Relaxed structures from a DFT study of interstitial Ru in GaAl7N8 (Cm)

They can include metastable forms and reference structures, such as a clean host or a free molecule. Learned potentials proposed many of the starting structures, and made any amorphous part.

A periodic cell (Al28Ga4N32Ru, charge +1, atomic moments summing to 0.9 μB), relaxed in r2SCAN:
65
Lattice="-5.0094 -6.2314 -5.3961 5.0094 -6.2314 5.3961 -5.0098 -6.2314 5.3975" pbc="T T T"
Al -4.96 -7.797 -2.654
Al -2.365 -3.26 -1.98
Al -7.524 -9.373 -1.757
N -4.378 -9.363 -1.824
Al -2.497 -9.334 -1.787
Al -2.522 -6.251 -1.793
N -4.411 -6.227 -1.79
N -6.97 -9.376 0.021
Ga -5.02 -9.351 0.004
N -1.899 -9.36 0.003
Al 0.001 -9.371 0.017
Al -5.007 -6.23 0.004
N -1.956 -6.224 -0.002
Ga -0.011 -6.215 0.016
N -1.947 -3.094 -0.009
Al -5.054 -12.446 0.051
Al -7.529 -10.948 0.875
N -4.395 -10.933 0.916
Al -2.521 -10.9 0.897
N 0.596 -10.912 0.913
N -4.379 -7.76 0.891
Al -2.503 -7.796 0.879
N 0.611 -7.822 0.895
Al -2.516 -4.673 0.898
N 0.595 -4.614 0.917
N 0.594 -1.593 0.934
N -6.851 -11.021 2.635
Al -0.053 -7.8 2.629
N -6.939 -14.021 2.725
Al -4.961 -10.944 2.694
N -1.916 -10.916 2.693
Al -0.019 -10.942 2.686
Al -4.966 -7.791 2.662
N -1.925 -7.797 2.68
N -1.913 -4.663 2.694
Al -0.015 -4.648 2.691
Al -5.05 -14.021 2.814
N -1.836 -14.028 2.853
Al 2.616 -6.094 3.429
N 0.63 -9.403 3.473
N -4.399 -6.231 3.545
N 0.588 -6.192 3.542
N -4.407 -15.586 3.636
N -4.372 -12.463 3.604
Al -2.489 -12.444 3.645
N -4.434 -9.354 3.586
Al -2.522 -9.351 3.572
Al -2.495 -6.236 3.578
Ru 1.633 -7.805 4.518
N -1.902 -12.437 5.419
Ga -0.059 -9.373 5.447
Al -5.019 -9.328 5.386
N -1.977 -9.327 5.372
Ga -5.021 -6.259 5.38
N -1.923 -6.257 5.377
N 3.007 -6.256 5.385
Al -2.508 -14.018 6.258
Al -2.522 -10.878 6.272
N 0.617 -10.938 6.314
Al -2.512 -7.787 6.315
N 0.576 -7.734 6.507
Al 2.553 -7.782 6.569
N -1.835 -14.019 8.001
N -1.844 -10.809 8.033
Al 0.046 -10.877 8.091

A periodic cell (Al28Ga4N32Ru, atomic moments summing to 1.8 μB), relaxed in r2SCAN:
65
Lattice="-5.0094 -6.2314 -5.3961 5.0094 -6.2314 5.3961 -5.0098 -6.2314 5.3975" pbc="T T T"
Al -5.016 -7.757 -2.754
Al -2.646 -9.398 -1.867
Al -7.375 -9.342 -1.907
N -4.537 -9.35 -1.937
N -4.429 -6.238 -1.809
Al -2.533 -6.248 -1.803
Al -2.504 -3.118 -1.798
Ru -0.857 -8.291 -0.639
N -1.958 -12.44 -0.009
N -7.092 -9.371 -0.001
Ga -4.827 -9.352 -0.017
N -2.603 -9.389 0.015
N -2.035 -6.211 0.02
N -1.906 -3.114 -0.004
N -4.541 -11.007 0.944
Al -2.606 -10.943 0.92
Al -2.537 -4.653 0.895
N 0.627 -4.613 0.899
N 0.594 -1.582 0.872
Al -7.332 -11.028 0.963
N 0.784 -11.001 0.983
Al -2.671 -7.776 0.961
N 0.785 -7.761 0.988
N -4.566 -7.695 0.96
N -6.957 -14.023 2.622
Al -4.962 -13.999 2.61
N -1.882 -13.98 2.649
Al -5.012 -10.901 2.733
N -1.883 -10.896 2.663
Al 0.016 -10.908 2.675
N -1.915 -7.794 2.686
Al -0.001 -7.798 2.666
N -1.891 -4.709 2.658
Al -0.023 -4.708 2.652
N -6.883 -10.919 2.765
Al -5.031 -7.767 2.752
N -4.255 -15.601 3.48
N -4.336 -12.439 3.52
N 0.615 -9.353 3.533
Al -2.463 -12.448 3.569
Al -2.507 -9.352 3.562
N -4.408 -9.338 3.585
N -4.388 -6.204 3.557
Al -2.498 -6.235 3.574
N 0.59 -6.23 3.571
Al 2.486 -6.219 3.59
N -1.881 -6.288 5.348
Al -0.007 -6.271 5.348
Ga -5.016 -18.665 5.383
Al -4.112 -15.681 5.449
Ga -4.967 -12.393 5.39
N -1.89 -12.423 5.361
Al -0.007 -12.418 5.375
N -1.961 -9.353 5.359
Al -5.016 -9.336 5.379
Ga -0.018 -9.348 5.361
Al -2.534 -7.804 6.242
Al -2.347 -13.946 6.342
Al -2.494 -10.896 6.273
N 0.59 -10.911 6.301
N 0.634 -7.767 6.252
Al 2.517 -7.783 6.264
N -1.919 -10.913 8.071
Al -0.006 -10.887 8.088
N -1.888 -14.013 8.156

A periodic cell (Al28Ga4N32Ru, charge -1, atomic moments summing to 0.9 μB), relaxed in r2SCAN:
65
Lattice="-5.0094 -6.2314 -5.3961 5.0094 -6.2314 5.3961 -5.0098 -6.2314 5.3975" pbc="T T T"
Ga -4.483 -6.106 -4.794
Al -4.977 -7.804 -2.62
N -4.368 -9.367 -1.808
Al -2.479 -9.325 -1.792
N -4.401 -6.195 -1.777
Al -2.488 -6.202 -1.761
Al -4.747 -12.451 0.003
N -6.863 -12.425 0.042
N -1.877 -9.366 0.016
N -6.929 -9.29 -0.035
Ga -5.005 -9.331 -0.016
N -1.95 -6.207 0.03
Ga -0.002 -6.178 0.002
N -1.924 -3.085 0.035
N -4.355 -7.757 0.84
Al -2.55 -10.886 0.916
Al -2.472 -7.788 0.896
N 0.603 -7.789 0.88
Al -2.518 -4.651 0.925
N 0.589 -4.561 0.861
N -4.473 -10.85 0.995
Al -7.278 -10.813 0.98
N 0.886 -1.701 1.149
N 0.883 -10.611 1.164
Al -4.936 -7.859 2.591
Al -0.041 -4.601 2.629
N -1.877 -14.018 2.72
N -1.845 -10.893 2.684
N -1.879 -7.806 2.677
Al -0.011 -7.786 2.656
N -1.905 -4.629 2.694
N -6.847 -13.982 2.809
Al -4.988 -14.039 2.798
N -6.841 -10.884 2.808
Al -4.972 -10.91 2.77
Al 0.044 -10.81 2.811
N -4.252 -6.293 3.367
Al 2.284 -6.108 3.418
N 0.434 -6.186 3.461
N -4.41 -15.626 3.637
Al -2.519 -15.58 3.596
N -4.332 -12.468 3.58
Al -2.449 -12.445 3.587
N -4.348 -9.366 3.579
Al -2.478 -9.334 3.573
N 0.649 -9.258 3.626
Al 2.538 -9.297 3.615
Al -2.413 -6.223 3.601
Ru 4.111 -6.814 4.525
N -1.914 -9.329 5.349
Al -4.978 -15.605 5.428
N -1.897 -12.424 5.387
Al 0.007 -12.438 5.419
Ga 0.008 -9.355 5.433
Al -4.991 -9.171 5.375
N 2.321 -6.214 5.367
Al -2.535 -10.843 6.237
Al -2.52 -13.989 6.251
N 0.607 -10.933 6.336
Al -2.289 -7.8 6.369
N 0.519 -7.819 6.423
Al 2.426 -7.785 6.359
N -1.929 -14.021 8.008
N -1.955 -10.817 8.006
Al -0.031 -10.962 8.136

A periodic cell (Al28Ga4N32Ru, charge -1, atomic moments summing to 0.9 μB), relaxed in r2SCAN:
65
Lattice="-5.0094 -6.2314 -5.3961 5.0094 -6.2314 5.3961 -5.0098 -6.2314 5.3975" pbc="T T T"
Al -4.993 -7.761 -2.676
Al -7.492 -9.326 -1.873
N -4.361 -9.321 -1.821
Al -2.444 -9.337 -1.799
N -4.44 -6.19 -1.806
Al -2.518 -6.241 -1.761
Al -2.508 -3.149 -1.737
N -1.561 -9.57 -0.161
N -1.984 -12.459 0.047
Al -5.016 -12.424 -0.005
N -7.148 -9.406 -0.049
Ga -5.027 -9.335 -0.013
N -1.785 -6.218 -0.032
Al -0.033 -3.102 0.049
Ga -0.047 -12.439 0.078
N -1.931 -3.145 0.058
Al -1.446 -8.004 0.767
Al -7.486 -10.955 0.927
N -4.399 -10.894 0.912
Al -2.482 -10.843 0.878
N 0.525 -7.835 0.885
N -5.314 -7.741 0.92
Al -2.544 -4.763 0.94
N 0.598 -1.579 0.945
N 0.681 -10.929 0.994
N 0.623 -4.585 0.961
Ru -3.421 -7.29 1.257
N -6.915 -14.001 2.69
Al -5.016 -13.989 2.667
N -1.875 -13.983 2.694
N -6.898 -10.906 2.72
Al -5.016 -10.861 2.696
Al -0.005 -10.862 2.706
N -1.903 -10.834 2.667
N -1.694 -7.764 2.724
N -1.865 -4.637 2.703
Al 0.006 -4.641 2.716
Al -5.145 -7.76 2.844
Al 0.192 -7.75 2.781
N -4.35 -15.547 3.464
N -4.376 -12.431 3.487
Al -2.504 -12.405 3.521
Al -2.543 -9.259 3.52
Al -2.524 -6.224 3.512
N 0.634 -9.356 3.591
N 0.625 -6.151 3.625
Al 2.499 -6.167 3.641
N -4.469 -9.337 3.658
N -4.469 -6.159 3.665
Al -4.646 -15.723 5.286
Ga -4.842 -12.351 5.341
N -2.061 -12.335 5.32
Al -0.133 -12.349 5.342
N -1.994 -9.281 5.355
Ga -0.053 -9.279 5.39
N -1.901 -6.23 5.364
Al -2.242 -13.992 6.302
N 0.541 -10.855 6.288
Al -2.524 -10.821 6.283
Al -2.525 -7.751 6.284
Al 2.486 -7.796 6.305
N 0.599 -7.708 6.298
N -1.911 -10.893 8.057
Al -0.021 -10.888 8.074
N -2.061 -14.004 8.23

A periodic cell (Al28Ga4N32Ru, charge -2), relaxed in r2SCAN:
65
Lattice="-5.0094 -6.2314 -5.3961 5.0094 -6.2314 5.3961 -5.0098 -6.2314 5.3975" pbc="T T T"
Al -5.086 -7.825 -2.696
N -4.436 -9.359 -1.842
Al -2.548 -9.31 -1.775
N -4.526 -6.287 -1.814
Al -2.593 -6.015 -1.732
Al -5.054 -12.455 0.01
Ga -0.058 -12.493 0.037
N -6.943 -12.443 0.007
N -1.907 -9.366 0.018
N -7.013 -9.333 -0.014
Ga -5.063 -9.338 -0.02
N -1.932 -6.258 0.026
Ga -0.021 -6.224 0.045
Al -0.008 -9.349 0.065
N -1.665 -3.142 0.06
N -4.396 -10.917 0.834
Al -2.539 -10.945 0.841
N -4.373 -7.761 0.814
Al -2.583 -4.676 0.845
Al -7.534 -10.886 0.932
N 0.58 -10.899 0.941
Al -2.518 -7.791 0.851
N 0.617 -7.816 0.965
N 0.641 -4.69 0.977
N 0.606 -1.557 0.97
Al -4.83 -10.977 2.644
N -2.095 -11.023 2.629
N -6.707 -10.934 2.587
Al -4.757 -7.641 2.62
N -1.968 -14.071 2.661
Al -0.13 -10.961 2.685
Al -0.11 -7.761 2.694
N -2.098 -7.68 2.651
Al -0.044 -4.673 2.706
N -1.939 -4.644 2.686
Al -5.108 -13.967 2.821
N -6.991 -13.943 2.792
N -0.315 -9.343 3.476
Al -6.578 -9.208 3.458
Al -2.577 -15.58 3.577
N -4.392 -12.476 3.647
Al -2.533 -12.532 3.587
N -4.523 -9.314 3.559
Al -2.2 -9.35 3.59
Al 2.462 -6.302 3.584
Al -2.521 -6.161 3.619
N 0.539 -6.242 3.596
N -4.48 -15.556 3.652
N -4.375 -6.167 3.664
Ru 1.527 -9.783 4.27
N -1.941 -12.457 5.375
Al -0.045 -12.444 5.389
N 3.01 -6.287 5.374
Al -4.827 -9.361 5.467
N -2.125 -9.324 5.53
Ga -0.172 -9.278 5.677
Al 2.4 -7.891 6.204
Al -2.497 -14.001 6.313
Al -2.506 -10.943 6.368
Al -2.544 -7.717 6.387
N 0.464 -11.043 6.5
N 0.5 -7.63 6.486
N -1.639 -13.824 7.956
N -1.972 -10.895 8.181
Al -0.09 -10.909 8.224

A periodic cell (Al28Ga4N32Ru, charge -3, atomic moments summing to 0.7 μB), relaxed in r2SCAN:
65
Lattice="-5.0094 -6.2314 -5.3961 5.0094 -6.2314 5.3961 -5.0098 -6.2314 5.3975" pbc="T T T"
N -2.777 -7.765 -2.729
Al -4.784 -7.783 -2.647
N -4.531 -9.455 -1.752
Al -2.6 -9.363 -1.809
Al -2.617 -6.213 -1.813
Al -2.418 -3.123 -1.801
Al -7.337 -9.429 -1.7
N -4.572 -6.121 -1.737
N -1.928 -6.272 -0.068
N -1.761 -3.205 -0.056
N -1.956 -12.394 -0.038
N -1.931 -9.347 -0.022
Ga -5.022 -9.41 0.091
N -6.94 -9.315 0.117
N -4.433 -11.04 0.919
Al -7.574 -10.882 0.915
Al -2.552 -10.919 0.888
N 0.57 -10.827 0.938
N -4.393 -7.765 0.885
Al -2.513 -7.787 0.863
N 0.591 -7.825 0.949
Al -2.382 -4.687 0.88
N 0.204 -1.49 0.86
N 0.526 -4.748 1.029
Ru -5.949 -14.486 1.797
Al -5.076 -7.736 2.643
N -6.947 -10.953 2.691
Al -5.049 -11.009 2.674
N -1.886 -10.808 2.655
Al -0.014 -10.822 2.707
N -1.941 -7.777 2.665
Al -0.028 -7.813 2.744
N -1.875 -4.69 2.686
N -1.934 -13.999 2.833
Al -4.049 -13.925 2.813
Al -0.029 -4.773 2.774
N -4.584 -9.347 3.37
Al -2.683 -9.317 3.495
N 0.712 -9.334 3.523
N -4.463 -6.167 3.467
Al -2.583 -6.193 3.516
Al 2.413 -6.238 3.624
N -4.194 -15.627 3.729
N -4.124 -12.289 3.697
Al -2.248 -12.31 3.708
N 0.518 -6.309 3.696
Ga -5.069 -18.552 5.289
Al -4.814 -9.412 5.319
N -2.859 -9.32 5.286
N -2.106 -6.125 5.296
Al -5.015 -15.549 5.386
Ga -4.998 -12.485 5.389
Ga 0.073 -9.419 5.414
N -1.864 -12.401 5.526
Al 0.017 -12.422 5.465
Al -0.116 -6.455 5.556
Al -2.863 -7.676 6.125
Al -2.529 -13.975 6.342
N 0.799 -11.031 6.345
Al -2.575 -10.81 6.33
N 1.038 -7.802 6.307
Al 2.9 -7.821 6.265
Al -0.031 -10.702 8.004
N -1.942 -13.981 8.113
N -1.977 -10.928 8.132

A periodic cell (Al56Ga8N64Ru, charge +2), relaxed in r2SCAN:
129
Lattice="-10.0192 -6.2314 0.0014 10.0192 -6.2314 -0.0014 -0.0004 -6.2314 10.7936" pbc="T T T"
N -1.898 -9.347 0.003
N -6.926 -6.238 0.006
N 3.093 -6.225 0.005
Al -2.512 -10.887 0.908
N 0.615 -10.877 0.928
Al 2.512 -10.905 0.906
Al -7.489 -7.789 0.909
N -4.409 -7.758 0.926
Al -2.512 -7.807 0.907
N 0.615 -7.816 0.928
Al 2.512 -7.789 0.906
N 5.612 -7.755 0.919
Al 7.467 -7.732 0.868
N -4.407 -4.707 0.919
Al -2.552 -4.731 0.869
Al 2.531 -4.674 0.908
N 5.611 -4.703 0.925
N 0.593 -4.629 0.933
N 0.592 -1.602 0.933
Ru -0.734 -3.116 1.799
Al -5.006 -10.907 2.705
N -1.893 -10.897 2.7
Al 0.005 -10.857 2.703
N 3.134 -10.896 2.692
N -6.925 -7.774 2.709
Al -5.006 -7.786 2.705
N -1.893 -7.797 2.699
Al 0.005 -7.837 2.703
N 3.134 -7.799 2.693
Al 5.02 -7.788 2.702
N 8.143 -7.767 2.713
Al -4.999 -4.674 2.703
N -1.876 -4.696 2.714
N 3.094 -4.69 2.708
Al 0.141 -13.8 2.83
Al 0.139 -4.894 2.829
N 0.604 -3.116 3.539
Al -2.488 -12.433 3.615
Al 2.567 -12.42 3.621
Al -7.471 -9.347 3.598
N -4.422 -9.347 3.597
Al -2.515 -9.346 3.6
N 0.647 -9.347 3.566
Al 2.54 -9.347 3.601
N 5.606 -9.347 3.598
Al -2.488 -6.261 3.615
Al 2.567 -6.274 3.622
N -4.375 -6.23 3.56
N 5.645 -6.232 3.559
N 0.668 -12.334 3.67
Al 7.466 -9.347 3.665
N 0.668 -6.36 3.67
Ga -0.012 -15.578 5.425
Ga -4.99 -12.461 5.411
N -1.888 -12.46 5.401
N 3.084 -12.465 5.411
Al 0.015 -12.438 5.438
N -6.918 -9.347 5.394
Al -5.003 -9.347 5.4
N -1.946 -9.347 5.393
Ga 0.01 -9.347 5.396
N 3.124 -9.347 5.4
Al 5.022 -9.346 5.41
N 8.072 -9.347 5.416
Al 0.015 -6.257 5.438
Ga -4.99 -6.231 5.411
N -1.887 -6.234 5.401
N 3.084 -6.229 5.412
Al -2.49 -14.01 6.316
N 0.624 -13.986 6.314
Al 2.522 -14.023 6.309
Al -7.497 -10.902 6.31
N -4.384 -10.865 6.322
Al -2.494 -10.901 6.303
N 0.642 -10.929 6.315
Al 2.533 -10.901 6.304
N 5.644 -10.872 6.318
Al 7.529 -10.915 6.315
N -4.384 -7.827 6.322
Al -2.495 -7.792 6.303
N 0.642 -7.765 6.315
Al 2.533 -7.793 6.304
N 5.644 -7.821 6.318
N 0.624 -4.708 6.314
Al -4.981 -14.015 8.096
N -1.884 -14.017 8.102
Al 0.014 -14.02 8.1
N 3.122 -14.029 8.101
Al -10.005 -10.906 8.101
N -6.898 -10.897 8.102
Al -5 -10.902 8.099
N -1.881 -10.91 8.097
Al 0.014 -10.927 8.058
N 3.145 -10.916 8.09
Al 5.038 -10.91 8.094
N 8.136 -10.908 8.101
Al -5 -7.791 8.099
N -1.881 -7.784 8.097
Al 0.014 -7.767 8.058
N 3.145 -7.778 8.09
N 0.673 -9.347 8.847
Al 2.573 -9.347 8.937
Al -2.482 -15.578 8.994
N 0.593 -15.578 8.995
Al 2.497 -15.579 8.987
Al -7.486 -12.461 8.989
N -4.411 -12.457 9
Al -2.512 -12.467 8.978
N 0.633 -12.456 8.96
Al 2.533 -12.465 8.987
N 5.608 -12.468 8.999
Al 7.507 -12.458 8.977
N -4.368 -9.347 8.961
Al -2.482 -9.346 8.962
N 5.639 -9.347 8.959
N 0.633 -6.238 8.96
Al 0.159 -9.348 10.542
Al 0.008 -15.578 10.792
N 3.052 -15.578 10.788
Ga 4.997 -15.578 10.781
Al -5.018 -12.471 10.79
N -1.963 -12.484 10.783
Ga -0.024 -12.488 10.777
Al 5.002 -12.454 10.789
N 8.056 -12.442 10.782
Ga 9.995 -12.438 10.775
N -1.879 -9.347 10.77
N 3.028 -9.347 10.776
Ga 5.009 -9.347 10.786

A periodic cell (Al56Ga8N64Ru, atomic moments summing to 1.7 μB), relaxed in r2SCAN:
129
Lattice="-10.0192 -6.2314 0.0014 10.0192 -6.2314 -0.0014 -0.0004 -6.2314 10.7936" pbc="T T T"
N -1.891 -9.352 0.006
N 3.056 -9.352 0.001
Ga 5.008 -9.348 0.003
N -6.897 -6.237 0.01
Al -5.001 -6.233 0.004
N -1.953 -6.23 0.001
Al 5.025 -6.232 0
N 8.06 -6.237 0.001
N -1.891 -3.116 0.002
Al 0.013 -3.113 0.008
N 3.06 -3.119 0.006
Ga 5.009 -3.123 -0.001
Ga -0.009 -0.014 0.008
N 0.62 -7.792 0.848
Al -2.494 -10.906 0.905
N 0.625 -10.908 0.87
Al 2.513 -10.921 0.898
Al -7.499 -7.787 0.912
N -4.401 -7.761 0.921
Al -2.518 -7.796 0.885
Al 2.513 -7.779 0.891
N 5.649 -7.76 0.906
Al 7.531 -7.796 0.904
N -4.374 -4.708 0.911
Al -2.49 -4.669 0.902
Al 2.517 -4.677 0.903
N 5.637 -4.707 0.921
N 0.623 -4.631 0.915
N 0.624 -1.597 0.928
Al 0.013 -10.948 2.631
Al -0.067 -7.799 2.569
N 3.193 -7.761 2.648
N 3.191 -10.975 2.664
Al -4.988 -10.903 2.697
N -1.888 -10.907 2.703
Al -10.007 -7.791 2.699
N -6.899 -7.79 2.705
Al -5.003 -7.789 2.703
N -1.934 -7.8 2.679
Al 5.064 -7.778 2.685
N 8.131 -7.795 2.701
Al -4.953 -4.701 2.69
N -1.9 -4.667 2.7
N 3.14 -4.654 2.687
Al -0.001 -4.639 2.683
N 0.778 -9.409 3.155
Al 2.67 -9.401 3.489
N 0.606 -6.155 3.549
Al -2.471 -12.465 3.6
N 0.597 -12.47 3.598
Al 2.508 -12.471 3.591
Al -2.526 -9.356 3.584
N 5.612 -9.352 3.592
Al -7.489 -9.343 3.601
N -4.42 -9.348 3.599
Al 7.513 -9.347 3.592
N -4.364 -6.246 3.571
Al -2.477 -6.235 3.6
Al 2.559 -6.202 3.566
N 5.663 -6.224 3.557
N 0.632 -3.102 3.555
Ru 1.059 -8.043 4.632
Ga -0.001 -15.555 5.386
Ga -4.987 -12.464 5.388
N -1.908 -12.472 5.409
Al -0.001 -12.503 5.397
N 3.049 -12.46 5.395
Ga 5.002 -12.458 5.397
N -2.111 -9.401 5.435
N 3.146 -9.369 5.411
Al 5.039 -9.351 5.401
N -6.906 -9.338 5.4
Al -5.001 -9.35 5.406
N 8.062 -9.346 5.392
N -1.939 -6.221 5.417
N 3.108 -6.195 5.393
Al -0.067 -6.131 5.47
Ga -0.251 -9.578 5.556
Al -2.498 -14.029 6.311
N 0.619 -13.993 6.324
Al 2.512 -14.022 6.304
Al -2.576 -10.965 6.347
Al -7.508 -10.89 6.305
N -4.433 -10.885 6.346
Al 2.505 -10.897 6.302
N 5.627 -10.875 6.329
Al 7.506 -10.894 6.316
N -4.411 -7.816 6.33
Al -2.527 -7.778 6.327
N 5.631 -7.823 6.331
N 0.617 -4.634 6.33
N 0.602 -11.032 6.384
Al 2.636 -7.739 6.41
N 0.74 -7.471 6.57
Al -4.96 -14.028 8.13
N -1.894 -14.019 8.103
Al 0.009 -14.021 8.101
N 3.108 -14.026 8.099
Al 5.004 -14.023 8.106
Al -10.002 -10.907 8.112
N -6.921 -10.905 8.109
Al -5.028 -10.909 8.119
N -1.905 -10.913 8.111
Al -0.007 -10.925 8.145
N 3.108 -10.899 8.1
Al 5.008 -10.903 8.101
N 8.131 -10.916 8.1
N -1.905 -7.79 8.113
Al -0.003 -7.757 8.18
N 3.182 -7.796 8.175
Al -2.47 -15.588 9
N 0.595 -15.575 8.99
Al 2.494 -15.578 8.995
Al -7.499 -12.463 9.017
N -4.402 -12.458 9.005
Al -2.509 -12.467 9.002
N 0.633 -12.468 8.96
Al 2.526 -12.463 8.994
N 5.601 -12.462 8.992
Al 7.503 -12.461 8.997
N -4.39 -9.35 8.959
N 0.596 -9.352 9.007
N 5.659 -9.363 8.966
Al -2.498 -9.349 9.004
Al 2.504 -9.35 9.005
N 0.631 -6.209 9.011
Al 0.019 -15.588 10.786
N 3.12 -12.456 10.788
Ga -0.001 -12.443 10.776

A periodic cell (Al56Ga8N64Ru, charge -2), relaxed in r2SCAN:
129
Lattice="-10.0192 -6.2314 0.0014 10.0192 -6.2314 -0.0014 -0.0004 -6.2314 10.7936" pbc="T T T"
Al 0.031 -9.35 0.001
Ga 4.989 -9.338 0.016
Al -5.023 -6.226 0.001
N 3.126 -6.228 -0.001
Al 5.021 -6.231 0.01
N 8.059 -6.229 -0.002
N -1.89 -3.109 0.003
Al 0.017 -3.099 0.004
N 0.607 -7.722 0.741
N 0.606 -10.949 0.817
Al -2.476 -10.895 0.919
Al 2.486 -10.896 0.93
Al -7.492 -7.782 0.904
N -4.416 -7.757 0.907
Al -2.536 -7.787 0.866
Al 2.491 -7.79 0.922
N 5.674 -7.757 0.902
Al 7.543 -7.786 0.903
N -4.386 -4.702 0.915
Al -2.505 -4.656 0.904
Al 2.525 -4.683 0.914
N 5.649 -4.704 0.925
N 0.628 -4.602 0.894
N 0.628 -1.59 0.924
Al -0.067 -7.719 2.459
Al 0.052 -10.88 2.624
N -1.957 -7.765 2.634
N 3.258 -7.735 2.627
Al 0.036 -13.994 2.698
Al -4.985 -10.9 2.711
N -1.859 -10.887 2.711
N 3.182 -10.937 2.695
N -6.889 -7.784 2.702
Al -4.984 -7.788 2.705
Al 5.086 -7.765 2.686
N 8.155 -7.774 2.7
Al -4.975 -4.675 2.704
N 3.147 -4.677 2.699
N -1.885 -4.643 2.686
Al 0.023 -4.617 2.665
N 0.866 -9.308 2.775
Al 2.583 -9.301 3.53
N 0.616 -6.108 3.485
N 0.649 -3.076 3.547
Al -2.444 -12.442 3.607
N 0.613 -12.439 3.601
Al 2.529 -12.446 3.594
Al -7.467 -9.358 3.593
N -4.382 -9.34 3.602
Al -2.453 -9.324 3.611
N 5.654 -9.339 3.59
Al 7.538 -9.333 3.589
Al 2.503 -6.293 3.604
N -4.359 -6.23 3.565
Al -2.464 -6.219 3.585
N 5.697 -6.213 3.568
Ru 0.772 -8.162 4.502
N -1.881 -12.474 5.418
Al 0.031 -12.536 5.41
N 3.066 -12.479 5.4
Al -4.969 -9.354 5.407
N 3.227 -9.409 5.421
Al 5.068 -9.361 5.402
N 8.083 -9.351 5.393
N -6.886 -9.35 5.4
Ga 5.016 -6.251 5.39
Ga -4.999 -6.226 5.399
N -1.936 -6.214 5.399
Al -0.031 -6.185 5.395
N 3.114 -6.202 5.401
Ga 0.021 -3.131 5.38
N -2.122 -9.421 5.482
Ga -0.203 -9.741 5.621
Al 2.474 -7.807 6.231
Al -2.477 -14.031 6.312
N 0.636 -14.04 6.325
Al 2.53 -14.039 6.306
Al -7.492 -10.913 6.298
Al 2.522 -10.901 6.298
N 5.66 -10.885 6.336
Al 7.529 -10.909 6.31
N -4.397 -7.813 6.335
Al -2.491 -7.784 6.322
N 5.668 -7.827 6.324
N 0.63 -4.685 6.308
Al -2.587 -10.972 6.358
N -4.441 -10.902 6.355
N 0.641 -11.166 6.495
N 0.606 -7.587 6.514
N -1.883 -14.021 8.107
Al 0.024 -14.032 8.107
N 3.114 -14.032 8.107
Al 5.012 -14.024 8.106
N -6.929 -10.912 8.111
Al -5.044 -10.916 8.119
N -1.914 -10.925 8.127
N 3.126 -10.91 8.106
Al 5.015 -10.906 8.097
N 8.139 -10.918 8.099
N -1.927 -7.793 8.132
Al -0.021 -7.786 8.149
N 3.132 -7.81 8.08
Al 5.009 -7.806 8.087
Al 0.027 -4.704 8.091
Al -0.009 -10.949 8.183
Al -2.467 -15.591 8.995
N 0.592 -15.6 8.977
Al 2.487 -15.589 8.997
Al -7.51 -12.495 8.982
N -4.427 -12.474 8.996
Al -2.532 -12.478 8.998
N 0.641 -12.481 8.964
Al 2.531 -12.465 9.004
N 5.605 -12.461 9
Al 7.502 -12.462 8.997
N -4.401 -9.359 8.968
Al -2.509 -9.352 9.007
N 0.589 -9.362 9.015
N 5.657 -9.355 8.956
Al 2.501 -9.347 8.972
N 0.623 -6.244 8.977
Ga -0.021 -12.394 10.747
N -1.896 -15.577 10.793
N 3.044 -15.579 10.792
N -6.912 -12.459 10.79
N -1.979 -12.442 10.783
Ga 5.004 -9.357 10.785
N 3.058 -9.348 10.782
Ga -0.008 -6.258 10.765
